Relaxed structures from a DFT study of W(CO)6 adsorbed on hydroxylated anatase TiO2(001), with 4.7 terminal OH per nm²

They can include metastable forms and reference structures, such as a clean host or a free molecule. Learned potentials proposed many of the starting structures, and made any amorphous part.

A slab (C6H12O84Ti36W), relaxed in r2SCAN+rVV10 with the first 63 atoms held:
139
Lattice="11.3252 0 0 0 11.3252 0 0 0 33" pbc="T T F"
H 8.209 0.358 5
H 1.219 0.565 5.51
H 5.074 3.08 5.616
O 7.602 0.597 5.709
H 11.316 2.146 5.725
O 0.296 0.587 5.818
O 3.492 0.589 5.821
H 3.692 1.567 5.768
H 7.426 2.144 5.76
O 11.254 3.138 5.788
O 4.137 3.077 5.883
O 7.269 3.125 5.881
O 0.017 5.879 6.621
O 3.733 5.895 6.627
O 7.56 5.909 6.598
O 11.28 9.149 6.622
O 3.805 9.166 6.598
O 7.571 9.197 6.658
Ti 11.31 4.165 7.205
Ti 3.755 10.856 7.22
Ti 7.536 10.867 7.233
Ti 3.772 4.221 7.28
Ti 7.527 4.213 7.252
Ti 11.322 10.812 7.269
Ti -0.001 7.499 7.414
Ti 3.772 7.538 7.405
Ti 7.549 7.511 7.417
O 9.453 11.131 7.65
O 5.666 11.151 7.643
O 1.909 3.917 7.657
O 9.411 4.004 7.693
O 5.644 4.198 7.778
O 5.663 7.532 7.775
O 9.434 7.519 7.785
O 1.884 7.566 7.78
O 1.871 10.9 7.752
O 3.765 3.738 9.233
O 7.541 3.722 9.218
O 11.323 3.737 9.187
O 7.551 11.246 9.197
O 11.315 11.25 9.237
O 3.781 11.277 9.204
O 3.774 7.502 9.328
O 7.546 7.479 9.333
O 11.324 7.494 9.337
Ti 1.874 3.714 9.639
Ti 9.431 3.734 9.633
Ti 5.655 11.305 9.639
Ti 9.438 11.298 9.65
Ti 5.659 3.75 9.663
Ti 1.887 7.501 9.727
Ti 5.658 7.518 9.728
Ti 9.437 7.51 9.728
Ti 1.89 11.271 9.658
O 1.877 1.839 10.058
O 5.665 1.846 10.059
O 9.434 1.844 10.06
O 1.883 5.615 10.093
O 5.657 5.631 10.125
O 9.435 5.617 10.103
O 1.894 9.389 10.119
O 5.66 9.404 10.093
O 9.427 9.398 10.096
O 5.646 11.287 11.604
O 9.438 11.295 11.637
O 1.867 3.721 11.671
O 5.67 3.722 11.694
O 9.431 3.723 11.681
O 1.888 7.511 11.671
O 5.659 7.516 11.699
O 9.429 7.508 11.687
O 1.888 11.295 11.657
Ti 1.891 9.414 12.04
Ti 5.655 9.409 12.029
Ti 9.432 9.413 12.028
Ti 5.653 1.828 12.081
Ti 1.884 1.862 12.106
Ti 9.431 1.863 12.098
Ti 1.879 5.612 12.097
Ti 5.667 5.588 12.126
Ti 9.434 5.601 12.128
O 3.772 9.411 12.44
O 7.545 9.409 12.419
O 11.324 9.385 12.422
O 3.762 1.849 12.534
O 7.552 1.814 12.511
O 11.315 1.805 12.549
O 3.777 5.611 12.528
O 11.32 5.598 12.543
O 7.542 5.618 12.579
O 5.669 1.422 13.973
O 1.893 6.026 13.99
O 1.884 9.425 13.991
O 9.434 9.418 13.975
O 5.661 9.475 13.976
O 1.879 1.726 14.096
O 9.412 1.694 14.093
O 5.632 5.789 14.114
O 9.451 5.868 14.073
Ti -0.001 9.401 14.334
Ti 7.544 9.4 14.339
Ti 3.779 9.434 14.364
Ti 0.005 1.431 14.517
Ti 3.788 1.426 14.514
Ti 7.541 1.38 14.477
Ti 0.01 6.087 14.515
Ti 3.768 6.095 14.481
Ti 7.556 6.054 14.56
O 3.798 7.773 15.11
O 7.525 7.774 15.132
O 11.317 7.793 15.141
O 7.593 11.043 15.144
O 11.304 11.088 15.098
O 3.717 11.072 15.152
O 4.103 2.501 15.897
O 7.171 2.497 15.893
O 0.249 5.016 15.901
O 3.42 4.971 15.905
O 11.27 2.479 16.038
H 3.872 3.474 15.971
H 0.095 4.034 16.022
O 7.602 5.048 15.999
H 6.222 2.512 16.124
H 7.527 4.058 16.051
H 2.484 4.969 16.173
H 10.708 2.157 16.754
O 5.536 9.464 17.075
O 9.443 0.592 17.536
O 9.529 7.2 17.493
C 6.437 9.49 17.78
C 8.984 8.048 18.024
C 8.924 11.033 18.052
W 8.014 9.526 19.081
C 7.098 8.061 20.19
C 7.042 10.941 20.194
C 9.574 9.546 20.41
O 6.5 0.402 20.82
O 6.588 7.253 20.815
O 10.443 9.557 21.151

A slab (C6H12O84Ti36W), relaxed in r2SCAN+rVV10 with the first 63 atoms held:
139
Lattice="11.3252 0 0 0 11.3252 0 0 0 33" pbc="T T F"
H 8.209 0.358 5
H 1.219 0.565 5.51
H 5.074 3.08 5.616
O 7.602 0.597 5.709
H 11.316 2.146 5.725
O 0.296 0.587 5.818
O 3.492 0.589 5.821
H 3.692 1.567 5.768
H 7.426 2.144 5.76
O 11.254 3.138 5.788
O 4.137 3.077 5.883
O 7.269 3.125 5.881
O 0.017 5.879 6.621
O 3.733 5.895 6.627
O 7.56 5.909 6.598
O 11.28 9.149 6.622
O 3.805 9.166 6.598
O 7.571 9.197 6.658
Ti 11.31 4.165 7.205
Ti 3.755 10.856 7.22
Ti 7.536 10.867 7.233
Ti 3.772 4.221 7.28
Ti 7.527 4.213 7.252
Ti 11.322 10.812 7.269
Ti -0.001 7.499 7.414
Ti 3.772 7.538 7.405
Ti 7.549 7.511 7.417
O 9.453 11.131 7.65
O 5.666 11.151 7.643
O 1.909 3.917 7.657
O 9.411 4.004 7.693
O 5.644 4.198 7.778
O 5.663 7.532 7.775
O 9.434 7.519 7.785
O 1.884 7.566 7.78
O 1.871 10.9 7.752
O 3.765 3.738 9.233
O 7.541 3.722 9.218
O 11.323 3.737 9.187
O 7.551 11.246 9.197
O 11.315 11.25 9.237
O 3.781 11.277 9.204
O 3.774 7.502 9.328
O 7.546 7.479 9.333
O 11.324 7.494 9.337
Ti 1.874 3.714 9.639
Ti 9.431 3.734 9.633
Ti 5.655 11.305 9.639
Ti 9.438 11.298 9.65
Ti 5.659 3.75 9.663
Ti 1.887 7.501 9.727
Ti 5.658 7.518 9.728
Ti 9.437 7.51 9.728
Ti 1.89 11.271 9.658
O 1.877 1.839 10.058
O 5.665 1.846 10.059
O 9.434 1.844 10.06
O 1.883 5.615 10.093
O 5.657 5.631 10.125
O 9.435 5.617 10.103
O 1.894 9.389 10.119
O 5.66 9.404 10.093
O 9.427 9.398 10.096
O 1.891 11.291 11.647
O 5.654 11.284 11.602
O 9.433 11.299 11.638
O 1.875 3.724 11.671
O 5.658 3.731 11.692
O 9.439 3.733 11.682
O 1.89 7.501 11.695
O 5.654 7.515 11.698
O 9.422 7.518 11.675
Ti 1.883 9.407 12.04
Ti 5.656 9.41 12.034
Ti 9.428 9.421 12.031
Ti 1.891 1.843 12.109
Ti 5.662 1.829 12.074
Ti 9.439 1.868 12.101
Ti 1.878 5.587 12.108
Ti 5.661 5.59 12.127
Ti 9.424 5.611 12.105
O 3.771 9.437 12.438
O 7.541 9.427 12.43
O 11.319 9.429 12.425
O 7.554 1.837 12.504
O 11.32 1.834 12.549
O 3.779 1.861 12.516
O -0.001 5.642 12.521
O 3.765 5.639 12.566
O 7.534 5.623 12.564
O 5.676 1.38 13.952
O 1.91 1.597 14.049
O 9.447 5.955 14.022
O 1.881 9.407 13.984
O 5.654 9.396 13.987
O 9.433 9.379 13.978
O 9.407 1.674 14.078
O 5.648 5.745 14.132
O 1.859 5.768 14.106
Ti 11.319 9.426 14.345
Ti 3.764 9.402 14.356
Ti 7.543 9.385 14.352
Ti 0.005 1.433 14.521
Ti 3.8 1.378 14.485
Ti 7.545 1.371 14.468
Ti 3.779 6.031 14.528
Ti 11.321 6.097 14.487
Ti 7.56 6.051 14.55
O 3.751 7.708 15.089
O 7.524 7.749 15.147
O 0.016 7.766 15.115
O 7.579 11.028 15.132
O 11.299 11.056 15.138
O 3.767 11.02 15.153
O 7.156 2.53 15.841
O 0.053 2.481 15.927
O 4.088 2.46 15.857
H 3.911 3.44 15.984
H 0.01 3.477 16
H 7.609 4.041 16.011
O 3.675 4.967 16.043
O 7.798 5.021 15.975
O 11.073 5.025 15.977
H 6.212 2.529 16.09
H 10.166 5.068 16.324
H 2.966 5.098 16.684
O 1.96 9.648 17.086
O 9.448 0.693 17.601
C 1.569 10.419 17.839
O 2.076 3.036 18.092
C 10.425 0.583 18.181
C 1.63 2.05 18.461
W 0.825 0.344 19.273
C 0.009 10.029 20.181
C 2.543 0.089 20.353
O 10.879 9.117 20.698
C 0.034 1.498 20.77
O 3.506 11.265 20.951
O 10.914 2.129 21.612

A slab (C6H12O84Ti36W), relaxed in r2SCAN+rVV10 with the first 63 atoms held:
139
Lattice="11.3252 0 0 0 11.3252 0 0 0 33" pbc="T T F"
H 8.209 0.358 5
H 1.219 0.565 5.51
H 5.074 3.08 5.616
O 7.602 0.597 5.709
H 11.316 2.146 5.725
O 0.296 0.587 5.818
O 3.492 0.589 5.821
H 3.692 1.567 5.768
H 7.426 2.144 5.76
O 11.254 3.138 5.788
O 4.137 3.077 5.883
O 7.269 3.125 5.881
O 0.017 5.879 6.621
O 3.733 5.895 6.627
O 7.56 5.909 6.598
O 11.28 9.149 6.622
O 3.805 9.166 6.598
O 7.571 9.197 6.658
Ti 11.31 4.165 7.205
Ti 3.755 10.856 7.22
Ti 7.536 10.867 7.233
Ti 3.772 4.221 7.28
Ti 7.527 4.213 7.252
Ti 11.322 10.812 7.269
Ti -0.001 7.499 7.414
Ti 3.772 7.538 7.405
Ti 7.549 7.511 7.417
O 9.453 11.131 7.65
O 5.666 11.151 7.643
O 1.909 3.917 7.657
O 9.411 4.004 7.693
O 5.644 4.198 7.778
O 5.663 7.532 7.775
O 9.434 7.519 7.785
O 1.884 7.566 7.78
O 1.871 10.9 7.752
O 3.765 3.738 9.233
O 7.541 3.722 9.218
O 11.323 3.737 9.187
O 7.551 11.246 9.197
O 11.315 11.25 9.237
O 3.781 11.277 9.204
O 3.774 7.502 9.328
O 7.546 7.479 9.333
O 11.324 7.494 9.337
Ti 1.874 3.714 9.639
Ti 9.431 3.734 9.633
Ti 5.655 11.305 9.639
Ti 9.438 11.298 9.65
Ti 5.659 3.75 9.663
Ti 1.887 7.501 9.727
Ti 5.658 7.518 9.728
Ti 9.437 7.51 9.728
Ti 1.89 11.271 9.658
O 1.877 1.839 10.058
O 5.665 1.846 10.059
O 9.434 1.844 10.06
O 1.883 5.615 10.093
O 5.657 5.631 10.125
O 9.435 5.617 10.103
O 1.894 9.389 10.119
O 5.66 9.404 10.093
O 9.427 9.398 10.096
O 5.649 11.288 11.607
O 9.435 11.296 11.639
O 1.869 3.72 11.674
O 5.664 3.722 11.694
O 9.43 3.726 11.677
O 1.886 7.509 11.674
O 5.658 7.517 11.698
O 9.425 7.509 11.686
O 1.882 11.291 11.654
Ti 1.882 9.41 12.038
Ti 5.659 9.41 12.028
Ti 9.425 9.416 12.029
Ti 5.654 1.829 12.085
Ti 1.882 1.855 12.108
Ti 9.43 1.87 12.093
Ti 1.877 5.607 12.101
Ti 5.667 5.588 12.124
Ti 9.429 5.605 12.126
O 3.769 9.413 12.43
O 7.542 9.408 12.426
O 11.319 9.38 12.422
O 3.763 1.841 12.532
O 7.552 1.816 12.514
O 11.31 1.807 12.545
O 3.774 5.618 12.532
O 11.321 5.6 12.543
O 7.538 5.615 12.572
O 5.665 1.448 13.984
O 1.894 6.004 14.009
O 1.88 9.416 13.992
O 9.43 9.429 13.974
O 5.658 9.482 13.976
O 1.88 1.671 14.079
O 9.418 1.74 14.099
O 5.631 5.793 14.112
O 9.445 5.879 14.06
Ti 3.772 9.432 14.345
Ti 11.313 9.396 14.336
Ti 7.538 9.412 14.352
Ti 3.781 1.411 14.51
Ti 7.543 1.406 14.485
Ti 11.31 1.424 14.516
Ti 0.002 6.083 14.515
Ti 3.773 6.101 14.481
Ti 7.555 6.06 14.558
O 3.809 7.782 15.118
O 7.529 7.778 15.121
O 11.301 7.791 15.146
O 7.605 11.071 15.128
O 11.316 11.083 15.099
O 3.73 11.054 15.168
O 4.029 2.482 15.908
O 7.176 2.518 15.905
O 0.165 5.009 15.902
O 3.476 4.986 15.927
O 0.002 2.455 16.047
H 3.848 3.466 15.97
H 0.046 4.024 16.024
O 7.611 5.063 15.999
H 7.545 4.073 16.062
H 6.237 2.518 16.164
H 2.564 5.043 16.257
H 0.481 2.079 16.797
O 5.775 9.53 17.114
O 1.887 7.16 17.496
O 1.789 0.558 17.558
C 4.874 9.54 17.817
C 2.384 8.033 18.039
C 2.337 11.017 18.07
W 3.284 9.536 19.107
C 4.219 8.101 20.239
C 4.199 10.981 20.234
C 1.701 9.509 20.408
O 4.709 0.459 20.866
O 4.733 7.309 20.879
O 0.816 9.492 21.13

A slab (C6H12O84Ti36W), relaxed in r2SCAN+rVV10 with the first 63 atoms held:
139
Lattice="11.3252 0 0 0 11.3252 0 0 0 33" pbc="T T F"
H 8.209 0.358 5
H 1.219 0.565 5.51
H 5.074 3.08 5.616
O 7.602 0.597 5.709
H 11.316 2.146 5.725
O 0.296 0.587 5.818
O 3.492 0.589 5.821
H 3.692 1.567 5.768
H 7.426 2.144 5.76
O 11.254 3.138 5.788
O 4.137 3.077 5.883
O 7.269 3.125 5.881
O 0.017 5.879 6.621
O 3.733 5.895 6.627
O 7.56 5.909 6.598
O 11.28 9.149 6.622
O 3.805 9.166 6.598
O 7.571 9.197 6.658
Ti 11.31 4.165 7.205
Ti 3.755 10.856 7.22
Ti 7.536 10.867 7.233
Ti 3.772 4.221 7.28
Ti 7.527 4.213 7.252
Ti 11.322 10.812 7.269
Ti -0.001 7.499 7.414
Ti 3.772 7.538 7.405
Ti 7.549 7.511 7.417
O 9.453 11.131 7.65
O 5.666 11.151 7.643
O 1.909 3.917 7.657
O 9.411 4.004 7.693
O 5.644 4.198 7.778
O 5.663 7.532 7.775
O 9.434 7.519 7.785
O 1.884 7.566 7.78
O 1.871 10.9 7.752
O 3.765 3.738 9.233
O 7.541 3.722 9.218
O 11.323 3.737 9.187
O 7.551 11.246 9.197
O 11.315 11.25 9.237
O 3.781 11.277 9.204
O 3.774 7.502 9.328
O 7.546 7.479 9.333
O 11.324 7.494 9.337
Ti 1.874 3.714 9.639
Ti 9.431 3.734 9.633
Ti 5.655 11.305 9.639
Ti 9.438 11.298 9.65
Ti 5.659 3.75 9.663
Ti 1.887 7.501 9.727
Ti 5.658 7.518 9.728
Ti 9.437 7.51 9.728
Ti 1.89 11.271 9.658
O 1.877 1.839 10.058
O 5.665 1.846 10.059
O 9.434 1.844 10.06
O 1.883 5.615 10.093
O 5.657 5.631 10.125
O 9.435 5.617 10.103
O 1.894 9.389 10.119
O 5.66 9.404 10.093
O 9.427 9.398 10.096
O 5.645 11.291 11.611
O 9.437 11.293 11.636
O 1.87 3.718 11.671
O 5.66 3.72 11.693
O 9.44 3.723 11.68
O 1.89 7.508 11.682
O 5.66 7.52 11.697
O 9.426 7.511 11.682
O 1.881 11.293 11.654
Ti 1.881 9.41 12.039
Ti 5.656 9.411 12.03
Ti 9.428 9.413 12.027
Ti 5.649 1.833 12.087
Ti 1.88 1.856 12.103
Ti 9.429 1.864 12.093
Ti 1.889 5.603 12.106
Ti 5.667 5.59 12.12
Ti 9.435 5.604 12.123
O 3.768 9.419 12.432
O 7.543 9.414 12.426
O 11.318 9.383 12.428
O 3.756 1.836 12.54
O 7.55 1.809 12.506
O 11.312 1.799 12.543
O 0.004 5.604 12.541
O 3.78 5.615 12.529
O 7.546 5.605 12.56
O 5.667 1.494 13.998
O 1.907 5.942 14.028
O 9.447 5.915 14.049
O 1.878 9.443 13.991
O 9.431 9.408 13.976
O 5.655 9.477 13.98
O 1.867 1.711 14.095
O 9.414 1.703 14.089
O 5.643 5.814 14.089
Ti 3.77 9.449 14.348
Ti 7.545 9.407 14.348
Ti 11.314 9.403 14.344
Ti 0.003 1.43 14.512
Ti 3.779 1.436 14.524
Ti 7.545 1.395 14.475
Ti 0.011 6.09 14.507
Ti 3.784 6.108 14.494
Ti 7.555 6.066 14.54
O 3.784 7.784 15.105
O 7.499 7.776 15.119
O 7.58 11.062 15.132
O 11.29 11.086 15.102
O 0.017 7.791 15.153
O 3.736 11.072 15.159
O 4 2.506 15.914
O 7.275 2.511 15.921
O 0.099 5.04 15.915
O 11.255 2.492 16.028
H 3.865 3.495 16.002
H 0.07 4.041 15.988
H 7.585 4.083 16.048
O 3.661 5.04 15.991
O 7.62 5.075 15.99
H 6.362 2.489 16.253
H 2.995 5.312 16.639
H 10.547 2.347 16.668
O 9.325 8.902 17.147
O 1.896 6.648 17.841
C 9.704 8.122 17.892
O 9.536 4.085 18.095
C 0.884 6.734 18.373
C 9.83 5.117 18.486
W 10.429 6.88 19.356
C 8.612 6.996 20.305
C 11.084 8.555 20.329
O 7.597 7.057 20.824
C 11.182 5.777 20.905
O 0.134 9.482 20.883
O 0.284 5.179 21.781
